Relaxed structures: P63/mmc V2GaC(0001) on Pnna GeAsSe(001)

14 cells of V2GaC(0001) on 2 of GeAsSe(001), with [1-100] along [100]; the film is strained by +0.9% and +0.0% in the plane and −0.3% along its normal. The learned potential PET-MAD placed the film on the substrate, for up to three pairs of terminations. DFT then relaxed up to 6 Å on each side of the interface, with the rest of the substrate held and the rest of the film rigid, and the same atoms of each slab alone.

The interface (32 As, 28 C, 28 Ga, 32 Ge, 32 Se and 56 V atoms), relaxed in r2SCAN+rVV10:
208
Lattice="5.0911 0 0 0 20.3777 0 0 0 48" pbc="T T F"
Se 4.739 1.583 7.048
Se 2.9 8.609 7.045
Se 4.739 11.772 7.048
Se 2.9 18.798 7.045
As 2.148 4.232 7.323
As 0.402 5.965 7.322
As 2.148 14.42 7.323
As 0.402 16.154 7.322
Ge 3.823 0 8.53
Ge 3.823 10.189 8.53
Ge 1.03 2.556 8.722
Ge 1.521 7.64 8.723
Ge 1.03 12.745 8.722
Ge 1.521 17.829 8.723
Ge 3.821 5.096 8.926
Ge 3.821 15.285 8.926
As 2.145 0.879 10.122
As 0.406 9.315 10.127
As 2.145 11.068 10.122
As 0.406 19.503 10.127
Se 4.718 3.491 10.401
Se 2.925 6.698 10.401
Se 4.718 13.68 10.401
Se 2.925 16.887 10.401
Se 2.181 3.502 13.024
Se 0.365 6.687 13.024
Se 2.181 13.691 13.024
Se 0.365 16.875 13.024
As 4.691 0.873 13.259
As 2.945 9.316 13.259
As 4.691 11.062 13.259
As 2.945 19.505 13.259
Ge 1.273 5.094 14.51
Ge 1.273 15.283 14.51
Ge 3.595 2.547 14.686
Ge 4.041 7.642 14.686
Ge 3.595 12.736 14.686
Ge 4.041 17.831 14.686
Ge 1.273 0 14.861
Ge 1.273 10.189 14.861
As 4.691 4.222 16.112
As 2.945 5.967 16.112
As 4.691 14.411 16.112
As 2.945 16.156 16.112
Se 2.181 1.592 16.347
Se 0.365 8.597 16.347
Se 2.181 11.781 16.347
Se 0.365 18.785 16.347
Se 4.726 1.592 18.946
Se 2.91 8.597 18.946
Se 4.726 11.781 18.946
Se 2.91 18.785 18.946
As 2.146 4.222 19.181
As 0.4 5.967 19.181
As 2.146 14.411 19.181
As 0.4 16.156 19.181
Ge 3.818 0 20.432
Ge 3.818 10.189 20.432
Ge 1.05 2.547 20.608
Ge 1.496 7.642 20.608
Ge 1.05 12.736 20.608
Ge 1.496 17.831 20.608
Ge 3.818 5.094 20.783
Ge 3.818 15.283 20.783
As 2.146 0.873 22.034
As 0.4 9.316 22.034
As 2.146 11.062 22.034
As 0.4 19.505 22.034
Se 4.726 3.502 22.269
Se 2.91 6.687 22.269
Se 4.726 13.691 22.269
Se 2.91 16.875 22.269
As 2.908 9.154 24.788
As 4.505 11.03 24.818
As 3.176 19.703 24.771
Se 5.072 5.912 24.906
Se 2.27 13.864 25.132
As 4.936 0.979 25.198
Se 0.589 17.006 25.214
Se 2.145 3.31 25.36
Ge 4.561 7.846 26.104
Ge 1.025 9.761 26.234
Ge 3.58 17.707 26.228
Ge 1.366 19.853 26.476
Ge 3.574 12.501 26.561
Ge 1.578 5.279 26.676
Ge 1.068 15.205 26.733
Ge 3.784 2.434 26.81
Se 2.39 1.001 28.344
As 4.768 13.82 28.33
As 4.714 4.107 28.379
As 4.428 7.066 28.488
Se 1.97 8.573 28.519
Se 2.033 11.673 28.462
As 2.58 16.052 28.488
Se 4.559 18.764 28.517
V 3.616 2.757 30.3
V 3.645 5.65 30.285
V 1.054 7.185 30.282
V 3.602 8.581 30.317
V 1.119 10.089 30.271
V 3.588 11.578 30.346
V 1.034 13.02 30.275
V 3.605 17.342 30.345
V 3.595 20.274 30.284
V 1.089 1.375 30.368
V 1.086 4.218 30.38
V 3.627 14.531 30.354
V 1.073 15.883 30.415
V 1.03 18.802 30.365
C 2.742 1.341 31.449
C 0.206 2.796 31.419
C 2.783 4.223 31.403
C 0.224 5.683 31.388
C 2.785 7.144 31.384
C 0.238 8.613 31.375
C 2.761 10.095 31.376
C 0.218 11.565 31.367
C 2.757 13.021 31.38
C 0.217 17.379 31.438
C 2.754 18.815 31.386
C 0.214 20.273 31.381
C 0.205 14.452 31.468
C 2.737 15.916 31.507
V 4.442 1.333 32.495
V 1.908 2.798 32.531
V 4.447 4.24 32.516
V 1.93 5.713 32.484
V 4.482 7.149 32.489
V 1.928 8.63 32.482
V 4.473 10.082 32.452
V 1.898 11.548 32.486
V 4.455 12.997 32.511
V 1.899 14.416 32.534
V 4.445 15.927 32.54
V 4.444 18.833 32.516
V 1.907 20.263 32.513
V 1.908 17.388 32.551
Ga 1.046 1.341 34.595
Ga 3.606 2.797 34.603
Ga 1.061 4.271 34.594
Ga 3.605 5.715 34.589
Ga 1.072 7.166 34.58
Ga 3.621 8.63 34.575
Ga 1.058 10.077 34.577
Ga 3.603 11.517 34.579
Ga 1.052 12.978 34.604
Ga 3.601 14.442 34.605
Ga 1.055 15.9 34.603
Ga 3.607 17.373 34.613
Ga 1.047 18.828 34.605
Ga 3.597 20.28 34.601
V 4.457 1.348 36.671
V 1.911 2.803 36.671
V 4.457 4.259 36.671
V 1.911 5.714 36.671
V 4.457 7.17 36.671
V 1.911 8.625 36.671
V 4.457 10.081 36.671
V 1.911 11.537 36.671
V 4.457 12.992 36.671
V 1.911 14.448 36.671
V 4.457 15.903 36.671
V 1.911 17.359 36.671
V 4.457 18.814 36.671
V 1.911 20.27 36.671
C 2.761 1.347 37.767
C 0.215 2.803 37.767
C 2.761 4.259 37.767
C 0.215 5.714 37.767
C 2.761 7.17 37.767
C 0.215 8.625 37.767
C 2.761 10.081 37.767
C 0.215 11.536 37.767
C 2.761 12.992 37.767
C 0.215 14.447 37.767
C 2.761 15.903 37.767
C 0.215 17.358 37.767
C 2.761 18.814 37.767
C 0.215 20.27 37.767
V 1.068 1.347 38.862
V 3.614 2.803 38.862
V 1.068 4.258 38.862
V 3.614 5.714 38.862
V 1.068 7.169 38.862
V 3.614 8.625 38.862
V 1.068 10.08 38.862
V 3.614 11.536 38.862
V 1.068 12.992 38.862
V 3.614 14.447 38.862
V 1.068 15.903 38.862
V 3.614 17.358 38.862
V 1.068 18.814 38.862
V 3.614 20.269 38.862
Ga 4.473 1.35 40.941
Ga 1.927 2.805 40.941
Ga 4.473 4.261 40.941
Ga 1.927 5.716 40.941
Ga 4.473 7.172 40.941
Ga 1.927 8.627 40.941
Ga 4.473 10.083 40.941
Ga 1.927 11.539 40.941
Ga 4.473 12.994 40.941
Ga 1.927 14.45 40.941
Ga 4.473 15.905 40.941
Ga 1.927 17.361 40.941
Ga 4.473 18.816 40.941
Ga 1.927 20.272 40.941

The strained slab of P63/mmc V2GaC(0001) alone (28 C, 28 Ga and 56 V atoms), relaxed in r2SCAN+rVV10:
112
Lattice="5.0911 0 0 0 20.3777 0 0 0 24" pbc="T T F"
V 1.067 1.34 6.715
V 3.613 2.795 6.715
V 1.067 4.251 6.715
V 3.613 5.707 6.715
V 1.067 7.162 6.715
V 3.613 8.618 6.715
V 1.067 10.073 6.715
V 3.613 11.529 6.715
V 1.067 12.984 6.715
V 3.613 14.44 6.715
V 1.067 15.895 6.715
V 3.613 17.351 6.715
V 1.067 18.806 6.715
V 3.613 20.262 6.715
C 2.76 1.34 7.732
C 0.214 2.796 7.732
C 2.76 4.251 7.732
C 0.214 5.707 7.732
C 2.76 7.162 7.732
C 0.214 8.618 7.732
C 2.76 10.073 7.732
C 0.214 11.529 7.732
C 2.76 12.984 7.732
C 0.214 14.44 7.732
C 2.76 15.895 7.732
C 0.214 17.351 7.732
C 2.76 18.806 7.732
C 0.214 20.262 7.732
V 4.454 1.34 8.856
V 1.908 2.796 8.856
V 4.454 4.251 8.856
V 1.908 5.707 8.856
V 4.454 7.162 8.856
V 1.908 8.618 8.856
V 4.454 10.073 8.856
V 1.908 11.529 8.856
V 4.454 12.984 8.856
V 1.908 14.44 8.856
V 4.454 15.895 8.856
V 1.908 17.351 8.856
V 4.454 18.806 8.856
V 1.908 20.262 8.856
Ga 1.056 1.34 10.95
Ga 3.601 2.796 10.95
Ga 1.056 4.251 10.95
Ga 3.601 5.707 10.95
Ga 1.056 7.162 10.95
Ga 3.601 8.618 10.95
Ga 1.056 10.073 10.95
Ga 3.601 11.529 10.95
Ga 1.056 12.985 10.95
Ga 3.601 14.44 10.95
Ga 1.056 15.896 10.95
Ga 3.601 17.351 10.95
Ga 1.056 18.807 10.95
Ga 3.601 20.262 10.95
V 4.455 1.34 13.021
V 1.909 2.796 13.021
V 4.455 4.252 13.021
V 1.909 5.707 13.021
V 4.455 7.163 13.021
V 1.909 8.618 13.021
V 4.455 10.074 13.021
V 1.909 11.529 13.021
V 4.455 12.985 13.021
V 1.909 14.44 13.021
V 4.455 15.896 13.021
V 1.909 17.351 13.021
V 4.455 18.807 13.021
V 1.909 20.262 13.021
C 2.759 1.34 14.117
C 0.213 2.796 14.117
C 2.759 4.251 14.117
C 0.213 5.707 14.117
C 2.759 7.162 14.117
C 0.213 8.618 14.117
C 2.759 10.073 14.117
C 0.213 11.529 14.117
C 2.759 12.985 14.117
C 0.213 14.44 14.117
C 2.759 15.896 14.117
C 0.213 17.351 14.117
C 2.759 18.807 14.117
C 0.213 20.262 14.117
V 1.066 1.34 15.212
V 3.612 2.795 15.212
V 1.066 4.251 15.212
V 3.612 5.707 15.212
V 1.066 7.162 15.212
V 3.612 8.618 15.212
V 1.066 10.073 15.212
V 3.612 11.529 15.212
V 1.066 12.984 15.212
V 3.612 14.44 15.212
V 1.066 15.895 15.212
V 3.612 17.351 15.212
V 1.066 18.806 15.212
V 3.612 20.262 15.212
Ga 4.471 1.342 17.291
Ga 1.925 2.798 17.291
Ga 4.471 4.253 17.291
Ga 1.925 5.709 17.291
Ga 4.471 7.165 17.291
Ga 1.925 8.62 17.291
Ga 4.471 10.076 17.291
Ga 1.925 11.531 17.291
Ga 4.471 12.987 17.291
Ga 1.925 14.442 17.291
Ga 4.471 15.898 17.291
Ga 1.925 17.353 17.291
Ga 4.471 18.809 17.291
Ga 1.925 20.265 17.291
